Relaxed structures from a DFT study of Cd on Si's site in GeSi3 (P-4m2)

They can include metastable forms and reference structures, such as a clean host or a free molecule. Learned potentials proposed many of the starting structures, and made any amorphous part.

A periodic cell (CdGe12Si35, charge -2), relaxed in r2SCAN:
48
Lattice="-3.8855 -7.7711 -5.4926 3.8855 -7.7711 5.4926 -7.7711 3.8855 5.4926" pbc="T T T"
Si -5.841 -5.843 -2.814
Si -1.924 -9.722 -2.696
Si -1.959 -11.671 -1.446
Si -5.807 -7.752 -1.41
Si -5.798 -3.922 -1.441
Si -1.932 -7.856 -1.335
Si -1.923 -3.81 -1.339
Ge -0.048 -11.674 -0.024
Ge -3.874 -7.809 0.031
Ge -0.003 -7.814 0.035
Ge -7.767 -7.747 -0.008
Ge -7.722 -3.875 -0.022
Ge -3.874 -3.844 0.022
Ge -0.001 -3.809 0.043
Si -0.065 -13.622 1.325
Si -7.676 -1.933 1.346
Si 0 -9.755 1.416
Si -3.923 -9.734 1.435
Si -7.769 -5.809 1.41
Si -3.873 -5.823 1.387
Si 0.018 -5.811 1.358
Si -3.865 -1.925 1.447
Si 0.045 -1.893 1.443
Si -1.952 -9.723 2.749
Si -5.814 -5.832 2.747
Si -1.911 -5.81 2.717
Cd -9.708 -1.951 2.744
Si -5.805 -1.918 2.742
Si -5.853 -9.733 2.78
Si 1.906 -9.717 2.787
Si -1.909 -1.926 2.759
Si 1.914 -7.773 4.039
Si -1.928 -7.747 4.05
Si -5.841 -11.674 4.116
Si -5.833 -7.771 4.102
Si -5.845 -3.877 4.08
Si -1.942 -3.882 4.084
Si -5.852 0.015 4.096
Ge -3.846 -7.767 5.473
Ge -0.003 -7.774 5.494
Ge 3.828 -7.781 5.461
Ge -3.898 -3.892 5.494
Ge -0.001 -3.891 5.498
Si -3.934 -5.838 6.906
Si -0.048 -5.836 6.904
Si -3.885 -1.934 6.882
Si -1.986 -5.822 8.241
Si -5.837 -1.945 8.218

A periodic cell (CdGe12Si35), relaxed in r2SCAN:
48
Lattice="-3.8855 -7.7711 -5.4926 3.8855 -7.7711 5.4926 -7.7711 3.8855 5.4926" pbc="T T T"
Si -5.872 -5.845 -2.8
Si -1.964 -11.633 -1.421
Si -5.827 -7.755 -1.4
Si -5.814 -3.913 -1.437
Si -1.933 -7.843 -1.228
Si -1.944 -3.809 -1.222
Ge -0.043 -11.659 -0.04
Ge -7.771 -7.757 0.003
Ge -3.91 -7.783 0.046
Ge -7.728 -3.886 -0.036
Ge -3.919 -3.865 0.046
Ge 0.034 -7.792 0.055
Si -0.119 -13.61 1.333
Si -0.007 -9.765 1.416
Si -3.908 -9.738 1.439
Si -7.751 -5.807 1.408
Si -3.893 -5.826 1.44
Si 0.015 -5.82 1.42
Si -7.649 -1.944 1.351
Si 0.025 -1.896 1.436
Si -3.856 -1.914 1.452
Si 1.929 -9.779 2.739
Si -1.945 -9.718 2.742
Si -9.692 -5.766 2.744
Si -1.928 -5.812 2.742
Cd -9.718 -1.942 2.691
Si -5.787 -1.929 2.745
Si -5.844 -9.725 2.763
Si -5.83 -5.83 2.776
Si -1.911 -1.933 2.762
Si -5.83 -11.668 4.104
Si -5.833 -7.785 4.108
Si -1.932 -7.76 4.064
Si 1.929 -7.806 4.077
Si -5.829 -3.877 4.097
Si -1.947 -3.882 4.097
Si -5.83 0.013 4.095
Ge -3.852 -7.776 5.461
Ge -0.005 -7.78 5.485
Ge 3.857 -7.788 5.452
Ge -3.893 -3.893 5.502
Ge -0.008 -3.879 5.492
Ge -7.734 0.036 5.538
Si -3.903 -5.852 6.897
Si -0.047 -5.833 6.895
Si -3.888 -1.942 6.897
Si -1.973 -5.827 8.236
Si -5.826 -1.944 8.236

A periodic cell (CdGe12Si35, atomic moments summing to 1 μB), relaxed in r2SCAN:
48
Lattice="-3.8855 -7.7711 -5.4926 3.8855 -7.7711 5.4926 -7.7711 3.8855 5.4926" pbc="T T T"
Si -5.914 -5.833 -2.775
Si -1.962 -11.664 -1.419
Si -5.831 -7.766 -1.421
Si -5.833 -3.892 -1.427
Si -1.933 -7.92 -1.314
Si -1.935 -3.747 -1.309
Ge -0.035 -11.658 -0.02
Ge -7.758 -7.768 0.003
Ge -3.902 -7.78 0.006
Ge -7.751 -3.88 0.002
Ge -3.904 -3.878 0.009
Si -0.16 -13.602 1.362
Si -3.911 -9.726 1.411
Si -0.019 -9.74 1.405
Si -7.74 -5.827 1.403
Si -3.876 -5.832 1.402
Si 0.002 -5.827 1.389
Si -7.595 -1.935 1.376
Si -3.833 -1.928 1.411
Si 0.029 -1.917 1.404
Si -1.961 -9.708 2.74
Si 1.914 -9.694 2.734
Si -9.691 -5.85 2.725
Si -1.928 -5.82 2.736
Cd -9.72 -1.946 2.697
Si -1.901 -1.939 2.74
Si -5.84 -9.717 2.761
Si -5.81 -5.835 2.761
Si -5.739 -1.937 2.755
Si -5.835 -11.649 4.113
Si -5.83 -7.782 4.109
Si -1.943 -7.761 4.071
Si 1.917 -7.763 4.077
Si -5.808 -3.888 4.09
Si -1.942 -3.881 4.078
Si -5.814 0.009 4.092
Ge -3.867 -7.763 5.495
Ge -0.015 -7.766 5.494
Ge 3.852 -7.772 5.472
Ge -7.751 -3.902 5.502
Ge -3.876 -3.889 5.5
Ge -0.013 -3.884 5.489
Ge -7.744 0.02 5.503
Si -3.905 -5.828 6.906
Si -0.07 -5.824 6.896
Si -3.886 -1.943 6.894
Si -5.834 -1.942 8.222
Si -1.981 -5.819 8.257

A periodic cell (CdGe12Si35, charge +2), relaxed in r2SCAN:
48
Lattice="-3.8855 -7.7711 -5.4926 3.8855 -7.7711 5.4926 -7.7711 3.8855 5.4926" pbc="T T T"
Si -5.97 -5.825 -2.753
Si -1.957 -11.677 -1.393
Si -5.837 -7.777 -1.433
Si -5.857 -3.869 -1.408
Si -1.934 -7.979 -1.327
Si -1.943 -3.706 -1.323
Ge -0.018 -11.643 -0.013
Ge -7.745 -7.782 -0.004
Ge -3.905 -7.769 -0.03
Ge -7.776 -3.878 0.03
Ge -3.909 -3.902 -0.021
Si -0.213 -13.585 1.412
Si -3.908 -9.726 1.405
Si -0.037 -9.73 1.416
Si -7.718 -5.847 1.403
Si -3.872 -5.842 1.401
Si -0.014 -5.837 1.396
Si -7.544 -1.929 1.42
Si -3.805 -1.93 1.396
Si 0.026 -1.931 1.388
Si -1.976 -9.693 2.741
Si 1.912 -9.659 2.708
Si -9.68 -5.879 2.676
Si -1.94 -5.824 2.738
Cd -9.72 -1.959 2.669
Si -1.889 -1.953 2.724
Si -5.834 -9.707 2.754
Si -5.8 -5.845 2.761
Si -5.689 -1.953 2.769
Si -5.832 -11.629 4.124
Si -5.822 -7.79 4.122
Si -1.952 -7.762 4.09
Si 1.914 -7.734 4.112
Si -5.792 -3.906 4.095
Si -1.941 -3.885 4.074
Si -5.793 0.012 4.094
Ge -3.878 -7.755 5.521
Ge -0.022 -7.761 5.497
Ge 3.869 -7.766 5.484
Ge -7.752 -3.891 5.468
Ge -3.864 -3.885 5.493
Ge -0.017 -3.878 5.478
Ge -7.744 -0.013 5.462
Si -3.898 -5.81 6.916
Si -0.098 -5.811 6.899
Si -3.881 -1.947 6.899
Si -5.834 -1.938 8.201
Si -1.992 -5.81 8.272

A periodic cell (CdGe12Si35, charge +2, atomic moments summing to 0.9 μB), relaxed in r2SCAN:
48
Lattice="-3.8855 -7.7711 -5.4926 3.8855 -7.7711 5.4926 -7.7711 3.8855 5.4926" pbc="T T T"
Si -5.872 -5.838 -2.752
Cd -1.942 -5.832 -2.746
Si -1.956 -11.66 -1.402
Si -5.831 -7.774 -1.404
Si -5.821 -3.883 -1.421
Si -1.941 -7.946 -1.255
Si -1.947 -3.715 -1.252
Ge -3.916 -7.781 0.022
Ge -7.767 -3.916 -0.035
Ge -3.918 -3.876 0.027
Si -0.177 -13.599 1.279
Si -7.594 -1.939 1.286
Si -3.902 -9.739 1.425
Si -0.01 -9.735 1.432
Si -7.75 -5.836 1.398
Si -3.882 -5.831 1.421
Si 0 -5.825 1.417
Si -3.873 -1.917 1.432
Si 0.002 -1.919 1.43
Si -5.841 -9.715 2.744
Si -1.958 -9.705 2.743
Si -9.695 -5.832 2.708
Si -5.824 -5.826 2.747
Si -1.937 -5.814 2.741
Si -5.798 -1.941 2.779
Si -1.93 -1.944 2.753
Si -5.828 -11.658 4.076
Si -5.827 -7.775 4.078
Si -1.935 -7.759 4.073
Si 1.925 -7.759 4.099
Si -5.822 -3.898 4.1
Si -1.944 -3.884 4.091
Si -5.823 0.02 4.096
Ge -0.011 -7.776 5.488
Ge -7.773 -7.728 5.451
Ge -3.882 -7.735 5.458
Ge -7.744 -3.896 5.518
Ge -3.881 -3.885 5.487
Ge -0.005 -3.878 5.482
Ge -7.738 0.013 5.512
Ge -3.881 -0.003 5.484
Si -3.886 -5.822 6.895
Si -0.034 -5.826 6.882
Si -3.884 -1.945 6.888
Si -5.829 -5.821 8.215
Si -1.955 -5.83 8.231
Si -5.821 -1.94 8.215
Ge -3.882 -3.93 10.942

A periodic cell (CdGe12Si35, charge -1, atomic moments summing to 0.5 μB), relaxed in r2SCAN:
48
Lattice="-3.8855 -7.7711 -5.4926 3.8855 -7.7711 5.4926 -7.7711 3.8855 5.4926" pbc="T T T"
Si -5.859 -5.845 -2.812
Si -1.961 -11.645 -1.441
Si -5.817 -7.752 -1.409
Si -5.805 -3.918 -1.446
Si -1.932 -7.842 -1.285
Si -1.931 -3.813 -1.282
Ge -0.047 -11.67 -0.036
Ge -7.771 -7.752 -0.007
Ge -3.893 -7.8 0.036
Ge 0.019 -7.803 0.042
Ge -7.724 -3.878 -0.032
Ge -3.898 -3.851 0.031
Ge 0.021 -3.826 0.044
Si -0.091 -13.62 1.328
Si -7.667 -1.936 1.349
Si -0.005 -9.762 1.409
Si -3.917 -9.739 1.436
Si -7.758 -5.807 1.403
Si -3.882 -5.824 1.407
Si 0.017 -5.815 1.385
Si -3.858 -1.918 1.449
Si 0.036 -1.891 1.437
Si -1.948 -9.719 2.742
Si -1.919 -5.808 2.724
Cd -9.716 -1.946 2.714
Si -5.796 -1.921 2.74
Si 1.915 -9.751 2.757
Si -5.849 -9.728 2.771
Si -9.691 -5.795 2.765
Si -5.82 -5.832 2.756
Si -1.908 -1.93 2.76
Si 1.921 -7.791 4.048
Si -1.928 -7.75 4.05
Si -5.833 -11.671 4.105
Si -5.833 -7.777 4.102
Si -5.838 -3.877 4.08
Si -1.945 -3.883 4.088
Si -5.842 0.017 4.089
Ge 3.842 -7.787 5.449
Ge -3.846 -7.772 5.462
Ge -0.002 -7.779 5.486
Ge -3.898 -3.89 5.495
Ge -0.002 -3.886 5.491
Si -3.922 -5.845 6.895
Si -0.051 -5.836 6.896
Si -3.887 -1.936 6.888
Si -1.984 -5.823 8.233
Si -5.832 -1.942 8.226

A periodic cell (CdGe12Si35, charge +1, atomic moments summing to 0.5 μB), relaxed in r2SCAN:
48
Lattice="-3.8855 -7.7711 -5.4926 3.8855 -7.7711 5.4926 -7.7711 3.8855 5.4926" pbc="T T T"
Si -5.93 -5.836 -2.777
Si -1.96 -11.655 -1.408
Si -5.829 -7.765 -1.415
Si -5.834 -3.893 -1.421
Si -1.928 -7.904 -1.284
Si -1.936 -3.764 -1.276
Ge -0.034 -11.66 -0.021
Ge -7.757 -7.769 0
Ge -3.903 -7.779 0.009
Ge -7.752 -3.877 0.002
Ge -3.91 -3.881 0.014
Si -0.161 -13.604 1.388
Si -0.028 -9.755 1.42
Si -3.912 -9.734 1.427
Si -7.73 -5.827 1.408
Si -3.88 -5.834 1.42
Si 0 -5.827 1.407
Si -7.601 -1.935 1.405
Si -3.822 -1.924 1.433
Si 0.032 -1.905 1.42
Si -1.965 -9.704 2.749
Si 1.914 -9.723 2.727
Si -9.68 -5.823 2.715
Si -1.932 -5.816 2.74
Cd -9.725 -1.95 2.689
Si -5.842 -9.715 2.765
Si -5.811 -5.843 2.771
Si -5.733 -1.943 2.765
Si -1.892 -1.945 2.751
Si -5.831 -11.648 4.119
Si -5.828 -7.789 4.122
Si -1.94 -7.757 4.08
Si 1.919 -7.772 4.09
Si -5.811 -3.896 4.098
Si -1.944 -3.886 4.091
Si -5.813 0.013 4.097
Ge -3.864 -7.77 5.497
Ge -0.012 -7.775 5.495
Ge 3.86 -7.776 5.468
Ge -7.743 -3.904 5.514
Ge -3.88 -3.887 5.503
Ge -0.009 -3.88 5.489
Ge -7.737 0.021 5.508
Si -3.909 -5.832 6.91
Si -0.085 -5.824 6.903
Si -3.887 -1.941 6.903
Si -5.833 -1.941 8.221
Si -1.993 -5.818 8.259

A periodic cell (CdGe12Si35, charge +1, atomic moments summing to 1.4 μB), relaxed in r2SCAN:
48
Lattice="-3.8855 -7.7711 -5.4926 3.8855 -7.7711 5.4926 -7.7711 3.8855 5.4926" pbc="T T T"
Si -5.864 -5.837 -2.74
Cd -1.939 -5.832 -2.715
Si -1.961 -11.671 -1.4
Si -5.827 -7.775 -1.399
Si -5.819 -3.884 -1.413
Si -1.942 -7.949 -1.28
Si -1.943 -3.717 -1.279
Ge -7.763 -7.771 0.005
Ge -3.911 -7.79 0.032
Ge 0.019 -7.787 0.031
Ge -7.767 -3.915 -0.016
Ge -3.911 -3.873 0.035
Si -0.166 -13.602 1.282
Si -7.597 -1.939 1.29
Si -3.902 -9.735 1.428
Si -0.003 -9.73 1.435
Si -7.758 -5.837 1.41
Si -3.876 -5.832 1.413
Si 0.002 -5.826 1.409
Si -3.874 -1.925 1.431
Si 0.007 -1.927 1.434
Si 1.938 -9.684 2.748
Si -9.702 -5.859 2.739
Si -1.933 -5.816 2.747
Si -5.841 -9.719 2.757
Si -1.955 -9.708 2.754
Si -5.819 -5.827 2.751
Si -5.8 -1.938 2.788
Si -1.93 -1.944 2.764
Si -5.832 -11.659 4.088
Si -5.826 -7.773 4.084
Si -1.933 -7.758 4.077
Si 1.923 -7.754 4.094
Si -5.824 -3.898 4.103
Si -1.946 -3.886 4.097
Si -5.824 0.017 4.105
Ge -0.01 -7.774 5.503
Ge -7.776 -7.734 5.467
Ge -3.878 -7.738 5.474
Ge -3.884 -3.886 5.503
Ge -0.009 -3.886 5.501
Ge -7.746 0.018 5.522
Ge -7.776 3.845 5.467
Si -3.891 -5.822 6.905
Si -0.031 -5.83 6.893
Si -3.886 -1.944 6.896
Si -1.954 -5.83 8.246
Si -5.827 -1.941 8.231

A periodic cell (CdGe12Si35, charge -2), relaxed in r2SCAN:
48
Lattice="-3.8855 -7.7711 -5.4926 3.8855 -7.7711 5.4926 -7.7711 3.8855 5.4926" pbc="T T T"
Si -5.961 -5.84 -2.674
Si -1.932 -11.617 -1.446
Si -5.866 -7.776 -1.389
Si -1.882 -7.751 -1.386
Si -5.885 -3.896 -1.388
Si -1.879 -3.874 -1.375
Ge -3.862 -11.666 -0.003
Ge -3.874 -7.767 -0.026
Ge 0.022 -7.771 0.047
Ge -3.874 -3.87 -0.039
Ge -7.8 -3.846 0.038
Ge 0.031 -3.872 0.052
Si -0.018 -9.738 1.346
Si -3.899 -9.71 1.388
Si -7.761 -5.819 1.404
Si -3.862 -5.809 1.365
Si 0.009 -5.826 1.419
Si -3.845 -1.951 1.394
Si 0.038 -1.91 1.352
Cd -0.011 -13.596 1.464
Si -7.75 -1.924 1.464
Si 1.896 -9.761 2.704
Si -1.949 -9.737 2.731
Si -9.716 -5.787 2.732
Si -5.789 -5.808 2.718
Si -5.778 -1.934 2.741
Si -1.896 -1.93 2.726
Si -5.833 -9.715 2.754
Si -1.942 -5.836 2.753
Si 1.924 -5.845 2.782
Si -9.619 -1.916 2.838
Si 1.945 -7.84 4.038
Si -5.836 -11.689 4.063
Si -1.943 -7.795 4.085
Si -5.835 -7.736 4.054
Si -5.822 -3.878 4.086
Si -1.924 -3.876 4.077
Si -5.82 0.003 4.09
Ge -7.778 -7.726 5.412
Ge -3.899 -7.791 5.492
Ge 0.025 -7.789 5.476
Ge -3.877 -3.886 5.493
Ge -3.892 -0.025 5.532
Si -0.034 -5.854 6.887
Si -3.918 -5.843 6.882
Si -3.913 -1.962 6.926
Si -1.964 -5.842 8.201
Ge -3.905 -3.923 10.904

A periodic cell (CdGe12Si35), relaxed in r2SCAN:
48
Lattice="-3.8855 -7.7711 -5.4926 3.8855 -7.7711 5.4926 -7.7711 3.8855 5.4926" pbc="T T T"
Si -5.971 -5.835 -2.679
Si -1.979 -11.636 -1.463
Si -5.868 -7.764 -1.365
Si -1.891 -7.755 -1.366
Si -5.88 -3.896 -1.366
Si -1.908 -3.868 -1.352
Ge -3.876 -7.755 -0.024
Ge -7.788 -3.852 0.045
Ge -3.889 -3.869 -0.016
Ge 0.018 -3.826 0.028
Si -0.024 -9.814 1.418
Si -3.882 -9.709 1.369
Si -7.764 -5.824 1.412
Si -3.867 -5.816 1.384
Si -0.006 -5.828 1.403
Si -3.853 -1.948 1.416
Si 0.021 -1.838 1.425
Cd 0.004 -13.606 1.509
Si -7.724 -1.921 1.462
Si 1.92 -9.77 2.718
Si -5.817 -9.716 2.709
Si -1.968 -9.744 2.749
Si -9.696 -5.769 2.745
Si -5.801 -5.802 2.715
Si -1.939 -5.832 2.748
Si 1.919 -5.839 2.735
Si -9.579 -1.918 2.834
Si -5.781 -1.937 2.757
Si -1.921 -1.913 2.753
Si -5.783 -11.674 4.035
Si -5.79 -7.761 4.037
Si 1.897 -7.811 4.034
Si -1.932 -7.789 4.084
Si -5.816 -3.891 4.095
Si -1.923 -3.878 4.078
Si -5.82 0.009 4.103
Ge -7.773 -7.74 5.313
Ge -3.878 -7.793 5.489
Ge 0.005 -7.792 5.494
Ge -7.747 -3.932 5.521
Ge -3.87 -3.888 5.486
Ge 0.009 -3.899 5.491
Ge -3.896 -0.018 5.533
Si -3.918 -5.841 6.877
Si -0.047 -5.846 6.896
Si -3.905 -1.967 6.914
Si -1.978 -5.859 8.194
Ge -3.884 -3.925 10.791

A periodic cell (CdGe12Si35, charge +2), relaxed in r2SCAN:
48
Lattice="-3.8855 -7.7711 -5.4926 3.8855 -7.7711 5.4926 -7.7711 3.8855 5.4926" pbc="T T T"
Si -6.065 -5.835 -2.732
Si -1.968 -11.65 -1.406
Si -5.831 -7.779 -1.429
Si -1.919 -7.788 -1.396
Si -5.825 -3.891 -1.423
Si -1.932 -3.893 -1.403
Ge -3.884 -7.752 -0.035
Ge -7.748 -3.895 0.008
Ge -3.88 -3.909 -0.031
Si -3.907 -9.695 1.38
Si -7.733 -5.85 1.395
Si -3.873 -5.837 1.391
Si 0.002 -5.84 1.432
Si -3.828 -1.96 1.371
Si 0.031 -1.96 1.437
Si -7.628 -1.936 1.415
Cd 0.01 -13.581 1.517
Si -0.039 -9.704 1.479
Si -5.839 -9.701 2.732
Si -9.671 -5.808 2.724
Si -5.802 -5.823 2.737
Si -1.944 -5.825 2.744
Si -5.723 -1.963 2.744
Si -1.926 -1.95 2.73
Si -2.001 -9.697 2.757
Si 1.915 -9.727 2.762
Si -9.492 -1.961 2.763
Si -5.796 -11.631 4.091
Si -5.795 -7.777 4.098
Si -1.96 -7.758 4.095
Si 1.9 -7.758 4.099
Si -5.803 -3.902 4.093
Si -1.947 -3.883 4.08
Si -5.807 -0.006 4.073
Ge -7.775 -7.59 5.388
Ge -7.773 3.74 5.386
Ge -3.875 -7.765 5.521
Ge -0.03 -7.777 5.499
Ge -7.753 -3.889 5.473
Ge -3.876 -3.888 5.497
Ge -0.022 -3.865 5.486
Ge -7.746 -0.026 5.459
Ge -3.879 -0.015 5.487
Si -3.946 -5.818 6.907
Si -0.137 -5.811 6.879
Si -3.892 -1.954 6.897
Si -2.035 -5.831 8.249
Si -5.819 -1.937 8.236

A periodic cell (CdGe12Si35, charge +2, atomic moments summing to 0.9 μB), relaxed in r2SCAN:
48
Lattice="-3.8855 -7.7711 -5.4926 3.8855 -7.7711 5.4926 -7.7711 3.8855 5.4926" pbc="T T T"
Si -6.029 -5.831 -2.616
Si -1.974 -11.649 -1.444
Si -5.835 -7.8 -1.369
Si -1.93 -7.809 -1.368
Si -5.839 -3.858 -1.368
Si -1.947 -3.845 -1.361
Ge -3.885 -11.644 -0.013
Ge -3.881 -7.762 0.003
Ge -7.785 -3.886 0.021
Ge -3.891 -3.881 0.013
Cd 0 -13.595 1.45
Si -3.884 -9.712 1.388
Si -0.013 -9.736 1.444
Si -7.754 -5.837 1.4
Si -3.873 -5.827 1.398
Si -0.008 -5.834 1.421
Si -7.722 -1.93 1.404
Si -3.871 -1.939 1.407
Si 0.002 -1.923 1.433
Si -5.825 -9.713 2.718
Si -1.964 -9.713 2.748
Si -9.698 -5.804 2.718
Si -5.81 -5.807 2.722
Si -1.945 -5.828 2.748
Si -1.944 -1.944 2.749
Si -5.791 -1.944 2.757
Si -9.513 -1.939 2.885
Si -5.793 -11.661 4.051
Si -5.786 -7.766 4.054
Si -1.942 -7.771 4.089
Si 1.898 -7.78 4.056
Si -5.81 -3.893 4.091
Si -1.937 -3.887 4.086
Si -5.818 0.005 4.087
Ge -7.767 -7.61 5.321
Ge -3.876 -7.77 5.488
Ge -0.008 -7.789 5.486
Ge -7.746 -3.894 5.484
Ge -3.873 -3.887 5.486
Ge -7.754 0.001 5.482
Ge -3.897 -0.013 5.511
Si -3.896 -5.829 6.879
Si -0.036 -5.828 6.858
Si -3.889 -1.96 6.897
Si -5.824 -5.854 8.214
Si -1.96 -5.852 8.209
Si -5.829 -1.946 8.217
Ge -3.886 -4.037 10.814

A periodic cell (CdGe12Si35, charge -1, atomic moments summing to 0.5 μB), relaxed in r2SCAN:
48
Lattice="-3.8855 -7.7711 -5.4926 3.8855 -7.7711 5.4926 -7.7711 3.8855 5.4926" pbc="T T T"
Si -5.967 -5.838 -2.677
Si -1.958 -11.627 -1.455
Si -5.868 -7.769 -1.377
Si -1.887 -7.753 -1.375
Si -5.881 -3.896 -1.378
Si -1.894 -3.868 -1.364
Ge -3.87 -11.667 -0.001
Ge -3.876 -7.762 -0.025
Ge 0.023 -7.799 0.039
Ge -3.881 -3.87 -0.027
Ge -7.793 -3.849 0.042
Ge 0.023 -3.847 0.042
Si -0.021 -9.779 1.385
Si -3.891 -9.709 1.379
Si -7.764 -5.822 1.407
Si -3.867 -5.813 1.373
Si 0.001 -5.829 1.407
Si -3.848 -1.95 1.406
Si 0.031 -1.872 1.391
Cd 0 -13.601 1.49
Si -7.735 -1.921 1.461
Si 1.91 -9.764 2.712
Si -5.826 -9.716 2.732
Si -1.959 -9.74 2.741
Si -9.705 -5.778 2.742
Si -5.796 -5.806 2.716
Si -1.941 -5.833 2.748
Si -1.909 -1.921 2.741
Si 1.919 -5.841 2.756
Si -9.594 -1.916 2.838
Si -5.779 -1.935 2.75
Si -5.808 -11.681 4.049
Si 1.917 -7.823 4.035
Si -5.81 -7.748 4.045
Si -1.937 -7.79 4.083
Si -5.82 -3.885 4.09
Si -1.923 -3.878 4.076
Si -5.82 0.008 4.096
Ge -7.776 -7.736 5.359
Ge -3.887 -7.79 5.49
Ge 0.014 -7.792 5.486
Ge -3.873 -3.887 5.488
Ge -3.894 -0.023 5.534
Si -0.041 -5.851 6.89
Si -3.918 -5.84 6.879
Si -3.91 -1.966 6.92
Si -1.97 -5.849 8.197
Ge -3.896 -3.923 10.843

A periodic cell (CdGe12Si35, charge +1, atomic moments summing to 0.5 μB), relaxed in r2SCAN:
48
Lattice="-3.8855 -7.7711 -5.4926 3.8855 -7.7711 5.4926 -7.7711 3.8855 5.4926" pbc="T T T"
Si -6.009 -5.833 -2.687
Si -1.971 -11.647 -1.446
Si -5.836 -7.776 -1.387
Si -1.898 -7.776 -1.379
Si -5.842 -3.886 -1.383
Si -1.914 -3.875 -1.377
Ge -3.881 -11.654 -0.003
Ge -7.765 -7.786 0.021
Ge -3.868 -7.754 -0.021
Ge -7.764 -3.869 0.034
Ge -3.874 -3.887 -0.015
Si -0.026 -9.768 1.44
Si -3.884 -9.705 1.378
Si -7.743 -5.835 1.405
Si -3.862 -5.827 1.393
Si 0.001 -5.836 1.411
Si -3.836 -1.951 1.403
Si 0.028 -1.89 1.425
Cd 0.007 -13.595 1.509
Si -7.681 -1.925 1.451
Si -5.819 -9.71 2.719
Si 1.923 -9.749 2.73
Si -9.683 -5.791 2.731
Si -5.796 -5.814 2.728
Si -1.932 -5.831 2.749
Si -1.915 -1.933 2.746
Si -1.973 -9.722 2.754
Si -9.538 -1.938 2.812
Si -5.749 -1.949 2.756
Si -5.781 -11.652 4.063
Si -5.782 -7.772 4.067
Si -1.937 -7.775 4.093
Si 1.899 -7.791 4.054
Si -5.803 -3.898 4.096
Si -1.924 -3.883 4.081
Si -5.806 0.005 4.091
Ge -7.772 -7.671 5.34
Ge -3.868 -7.78 5.508
Ge -0.003 -7.786 5.499
Ge -7.744 -3.915 5.497
Ge -3.864 -3.888 5.489
Ge -7.746 0.019 5.49
Si -3.919 -5.827 6.891
Si -0.07 -5.83 6.889
Si -3.891 -1.963 6.905
Si -1.992 -5.843 8.221
Si -5.833 -1.95 8.224
Ge -3.887 -3.977 10.823

A periodic cell (CdGe12Si35, charge +1, atomic moments summing to 1.5 μB), relaxed in r2SCAN:
48
Lattice="-3.8855 -7.7711 -5.4926 3.8855 -7.7711 5.4926 -7.7711 3.8855 5.4926" pbc="T T T"
Si -6.023 -5.833 -2.615
Si -1.965 -11.643 -1.438
Si -5.835 -7.802 -1.377
Si -1.927 -7.804 -1.375
Si -5.838 -3.861 -1.377
Si -1.933 -3.848 -1.374
Ge -3.885 -11.644 -0.008
Ge -3.88 -7.764 0.006
Ge -7.787 -3.886 0.019
Ge -3.88 -3.879 0.004
Cd -0.003 -13.596 1.423
Si -3.89 -9.712 1.394
Si -0.012 -9.708 1.418
Si -7.754 -5.835 1.399
Si -3.871 -5.82 1.391
Si -0.002 -5.833 1.415
Si 0.008 -1.95 1.407
Si -7.727 -1.933 1.399
Si -3.869 -1.94 1.398
Si -5.83 -9.712 2.736
Si -1.958 -9.711 2.745
Si -9.706 -5.811 2.72
Si -5.807 -5.811 2.727
Si -1.942 -5.828 2.747
Si -1.935 -1.946 2.742
Si -5.791 -1.943 2.754
Si -9.524 -1.938 2.882
Si -5.806 -11.667 4.055
Si -5.8 -7.757 4.058
Si -1.945 -7.772 4.085
Si 1.911 -7.787 4.054
Si -5.814 -3.888 4.088
Si -1.938 -3.886 4.083
Si -5.819 0.001 4.083
Ge -7.772 -7.614 5.361
Ge -3.882 -7.771 5.49
Ge -0.003 -7.785 5.483
Ge -7.748 -3.883 5.498
Ge -3.875 -3.887 5.49
Ge -7.75 -0.01 5.498
Ge -3.898 -0.014 5.514
Si -3.897 -5.831 6.878
Si -0.034 -5.832 6.858
Si -3.891 -1.959 6.899
Si -5.832 -5.847 8.213
Si -1.959 -5.846 8.217
Si -5.829 -1.945 8.231
Ge -3.892 -4.034 10.853
